Relaxed structures: Pnma MoO3(100) on P4/nmm SnO(001)

5 cells of MoO3(100) on 5 of SnO(001), with [01-2] along [120]; the film is strained by +3.0% and −2.7% in the plane and −0.6% along its normal. The learned potential PET-MAD placed the film on the substrate, for up to three pairs of terminations. DFT then relaxed up to 6 Å on each side of the interface, with the rest of the substrate held and the rest of the film rigid, and the same atoms of each slab alone.

The interface (30 Mo, 140 O and 50 Sn atoms), relaxed in r2SCAN+rVV10:
220
Lattice="3.7972 7.5945 0 -7.5945 3.7972 0 0 0 57.6" pbc="T T F"
Sn -3.802 1.901 7.261
Sn -0.005 1.901 7.261
Sn -3.802 5.698 7.261
Sn -0.005 5.698 7.261
Sn -3.802 9.496 7.261
O -0.006 0.004 8.423
O -1.905 1.902 8.423
O -3.803 3.801 8.423
O -0.006 3.801 8.423
O -5.702 5.699 8.423
O -1.905 5.699 8.423
O 1.892 5.699 8.423
O -3.803 7.598 8.423
O -0.006 7.598 8.423
O -1.905 9.496 8.423
Sn -5.7 3.8 9.575
Sn -1.903 3.8 9.575
Sn 1.894 3.8 9.575
Sn -1.903 7.598 9.575
Sn 1.894 7.598 9.575
Sn -3.797 1.899 12.167
Sn 0 1.899 12.167
Sn -3.797 5.696 12.167
Sn 0 5.696 12.167
Sn -3.797 9.493 12.167
O 0 0 13.318
O -1.899 1.899 13.318
O -3.797 3.797 13.318
O 0 3.797 13.318
O -5.696 5.696 13.318
O -1.899 5.696 13.318
O 1.899 5.696 13.318
O -3.797 7.594 13.318
O 0 7.594 13.318
O -1.899 9.493 13.318
Sn -5.696 3.797 14.47
Sn -1.899 3.797 14.47
Sn 1.899 3.797 14.47
Sn -1.899 7.594 14.47
Sn 1.899 7.594 14.47
Sn -3.797 1.899 16.937
Sn 0 1.899 16.937
Sn -3.797 5.696 16.937
Sn 0 5.696 16.937
Sn -3.797 9.493 16.937
O 0 0 18.089
O -1.899 1.899 18.089
O -3.797 3.797 18.089
O 0 3.797 18.089
O -5.696 5.696 18.089
O -1.899 5.696 18.089
O 1.899 5.696 18.089
O -3.797 7.594 18.089
O 0 7.594 18.089
O -1.899 9.493 18.089
Sn -5.696 3.797 19.241
Sn -1.899 3.797 19.241
Sn 1.899 3.797 19.241
Sn -1.899 7.594 19.241
Sn 1.899 7.594 19.241
Sn -3.797 1.899 21.708
Sn 0 1.899 21.708
Sn -3.797 5.696 21.708
Sn 0 5.696 21.708
Sn -3.797 9.493 21.708
O 0 0 22.86
O -1.899 1.899 22.86
O -3.797 3.797 22.86
O 0 3.797 22.86
O -5.696 5.696 22.86
O -1.899 5.696 22.86
O 1.899 5.696 22.86
O -3.797 7.594 22.86
O 0 7.594 22.86
O -1.899 9.493 22.86
Sn -5.696 3.797 24.012
Sn -1.899 3.797 24.012
Sn 1.899 3.797 24.012
Sn -1.899 7.594 24.012
Sn 1.899 7.594 24.012
Sn 0.074 1.828 26.496
Sn -3.861 5.78 26.498
Sn 0.09 5.782 26.509
Sn -0.069 9.42 26.499
Sn -3.802 9.478 26.518
O -1.885 1.944 27.6
O -7.536 3.781 27.598
O -3.765 3.795 27.617
O -0.022 3.823 27.611
O -1.902 5.67 27.613
O 1.916 5.746 27.645
O -3.838 7.597 27.639
O -1.909 9.434 27.612
O -5.688 5.689 27.663
O 0.022 7.606 27.682
Sn -1.892 3.804 28.421
Sn -5.694 3.773 28.862
Sn 1.884 3.805 28.889
Sn -1.902 7.592 28.9
Sn 1.931 7.606 28.901
O -1.877 3.826 30.402
O 0.446 1.228 30.497
O 0.876 6.108 30.507
O -4.097 6.531 30.53
O -0.706 9.191 30.454
O 2.699 7.292 32.108
O -2.551 8.042 32.143
Mo -7.057 4.726 32.188
Mo 1.26 6.189 32.194
Mo -4.024 6.915 32.204
Mo -0.968 9.224 32.15
Mo -1.781 3.89 32.264
O -3.339 2.761 32.447
O -0.341 4.941 32.379
O -6.019 3.117 32.465
O -5.625 5.775 32.514
O -5.216 8.427 32.517
O -0.741 2.347 32.669
O -2.925 5.367 32.674
O 0.073 7.663 32.674
O 0.38 0.768 34.431
O -1.855 3.84 34.431
O 1.186 6.11 34.411
O -4.104 6.899 34.436
O -1.13 9.152 34.442
O 0.805 3.435 34.73
O -4.544 4.214 34.726
O -1.488 6.478 34.745
O -3.775 9.525 34.715
O -2.263 1.175 34.75
Mo -0.806 2.237 34.991
Mo 2.231 4.54 34.99
Mo -3.095 5.299 34.991
Mo -0.064 7.581 34.986
Mo -2.327 10.606 34.992
O -0.752 2.299 36.652
O -6.068 3.058 36.652
O 2.286 4.577 36.652
O -3.03 5.336 36.652
O 0.008 7.615 36.652
O -3.416 2.678 37.241
O -0.378 4.956 37.241
O -5.694 5.716 37.241
O 2.66 7.235 37.241
O -2.656 7.994 37.241
Mo -3.497 2.611 38.909
Mo -0.46 4.889 38.909
Mo -5.776 5.649 38.909
Mo 2.578 7.168 38.909
Mo -2.738 7.927 38.909
O 0.38 0.875 39.179
O -1.898 3.913 39.179
O 1.139 6.191 39.179
O -4.177 6.95 39.179
O -1.139 9.229 39.179
O -2.219 1.259 39.392
O 0.819 3.537 39.392
O -4.497 4.296 39.392
O -1.46 6.575 39.392
O -3.738 9.613 39.392
O -3.333 2.777 41.267
O -0.295 5.056 41.267
O -5.611 5.815 41.267
O 2.743 7.334 41.267
O -2.573 8.094 41.267
O -0.617 2.409 41.482
O -5.933 3.168 41.482
O -2.895 5.446 41.482
O 0.142 7.725 41.482
O -5.174 8.484 41.482
Mo -2.046 1.417 41.751
Mo 0.992 3.695 41.751
Mo -4.324 4.455 41.751
Mo -1.286 6.733 41.751
Mo -3.565 9.771 41.751
O -2.126 1.345 43.421
O 0.911 3.623 43.421
O -4.405 4.382 43.421
O -1.367 6.661 43.421
O -3.645 9.698 43.421
O -1.751 4.006 44.001
O -7.067 4.765 44.001
O 1.287 6.284 44.001
O -4.029 7.043 44.001
O -0.991 9.322 44.001
Mo -1.67 4.069 45.669
Mo -6.986 4.828 45.669
Mo 1.368 6.347 45.669
Mo -3.948 7.106 45.669
Mo -0.911 9.385 45.669
O -3.311 2.835 45.943
O -0.273 5.113 45.943
O -5.589 5.872 45.943
O 2.765 7.391 45.943
O -2.551 8.151 45.943
O -0.689 2.427 46.138
O -6.005 3.186 46.138
O 2.349 4.705 46.138
O -2.967 5.465 46.138
O 0.071 7.743 46.138
O 0.451 0.912 48.044
O -1.827 3.95 48.044
O 1.21 6.228 48.044
O -4.106 6.988 48.044
O -1.068 9.266 48.044
O -2.257 1.271 48.266
O 0.78 3.549 48.266
O -4.536 4.309 48.266
O -1.498 6.587 48.266
O -3.776 9.625 48.266
Mo -0.826 2.281 48.532
Mo 2.212 4.559 48.532
Mo -3.104 5.319 48.532
Mo -0.066 7.597 48.532
Mo -2.345 10.635 48.532
O -0.739 2.349 50.191
O -6.055 3.109 50.191
O 2.299 4.628 50.191
O -3.017 5.387 50.191
O 0.021 7.666 50.191

The strained slab of Pnma MoO3(100) alone (30 Mo and 90 O atoms), relaxed in r2SCAN+rVV10:
120
Lattice="3.7972 7.5945 0 -7.5945 3.7972 0 0 0 33.6" pbc="T T F"
O -1.727 3.932 6.997
O -7.043 4.691 6.998
O 1.313 6.212 6.997
O -4.003 6.971 6.998
O -0.967 9.249 6.998
Mo -1.641 3.991 8.658
Mo -6.957 4.75 8.658
Mo 1.397 6.269 8.658
Mo -3.919 7.028 8.658
Mo -0.881 9.307 8.658
O -3.334 2.834 8.933
O -0.296 5.111 8.933
O -5.612 5.872 8.934
O 2.742 7.39 8.931
O -2.574 8.149 8.932
O -0.706 2.398 9.14
O -6.022 3.157 9.14
O 2.331 4.675 9.14
O -2.985 5.435 9.14
O 0.053 7.714 9.14
O 0.431 0.878 11.045
O -1.849 3.915 11.044
O 1.188 6.193 11.044
O -4.128 6.952 11.044
O -1.089 9.231 11.045
O -2.285 1.248 11.249
O 0.753 3.525 11.248
O -4.564 4.286 11.249
O -1.525 6.563 11.249
O -3.803 9.601 11.249
Mo -0.833 2.218 11.523
Mo 2.205 4.496 11.522
Mo -3.111 5.256 11.523
Mo -0.074 7.534 11.523
Mo -2.352 10.572 11.523
O -0.75 2.292 13.187
O -6.066 3.052 13.187
O -3.028 5.33 13.187
O 0.01 7.608 13.187
O -5.306 8.368 13.187
O -3.414 2.671 13.776
O -0.376 4.95 13.776
O -5.692 5.709 13.776
O 2.662 7.228 13.776
O -2.654 7.988 13.776
Mo -3.495 2.604 15.444
Mo -0.457 4.883 15.444
Mo -5.774 5.642 15.444
Mo 2.58 7.161 15.444
Mo -2.736 7.921 15.444
O 0.382 0.868 15.714
O -1.896 3.906 15.714
O 1.141 6.184 15.714
O -4.175 6.944 15.714
O -1.137 9.222 15.714
O -2.217 1.252 15.927
O 0.821 3.531 15.927
O -4.495 4.29 15.927
O -1.458 6.568 15.927
O -3.736 9.606 15.927
O -3.331 2.771 17.802
O -0.293 5.049 17.802
O -5.609 5.809 17.802
O 2.745 7.328 17.802
O -2.571 8.087 17.802
O -0.615 2.402 18.017
O -5.931 3.162 18.017
O -2.893 5.44 18.017
O 0.145 7.718 18.017
O -5.172 8.478 18.017
Mo -2.044 1.411 18.286
Mo 0.994 3.689 18.286
Mo -4.322 4.448 18.286
Mo -1.284 6.727 18.286
Mo -3.563 9.764 18.286
O -2.124 1.338 19.956
O 0.914 3.616 19.956
O -4.402 4.376 19.956
O -1.365 6.654 19.956
O -3.643 9.692 19.956
O -1.749 3.999 20.536
O -7.065 4.759 20.536
O 1.289 6.278 20.536
O -4.027 7.037 20.536
O -0.989 9.315 20.536
Mo -1.668 4.062 22.204
Mo -6.984 4.822 22.204
Mo 1.37 6.34 22.204
Mo -3.946 7.1 22.204
Mo -0.908 9.378 22.204
O -3.309 2.828 22.478
O -0.271 5.106 22.478
O -5.587 5.866 22.478
O 2.767 7.385 22.478
O -2.549 8.144 22.478
O -0.687 2.42 22.673
O -6.003 3.18 22.673
O -2.965 5.458 22.673
O 0.073 7.737 22.673
O -5.243 8.496 22.673
O 0.453 0.906 24.579
O -1.825 3.943 24.579
O 1.212 6.222 24.579
O -4.104 6.981 24.579
O -1.066 9.259 24.579
O -2.255 1.265 24.801
O 0.783 3.543 24.801
O -4.534 4.303 24.801
O -1.496 6.581 24.801
O -3.774 9.619 24.801
Mo -0.824 2.274 25.067
Mo 2.214 4.553 25.067
Mo -3.102 5.312 25.067
Mo -0.064 7.59 25.067
Mo -2.343 10.628 25.067
O -0.737 2.343 26.726
O -6.053 3.103 26.726
O 2.301 4.621 26.726
O -3.015 5.381 26.726
O 0.023 7.659 26.726
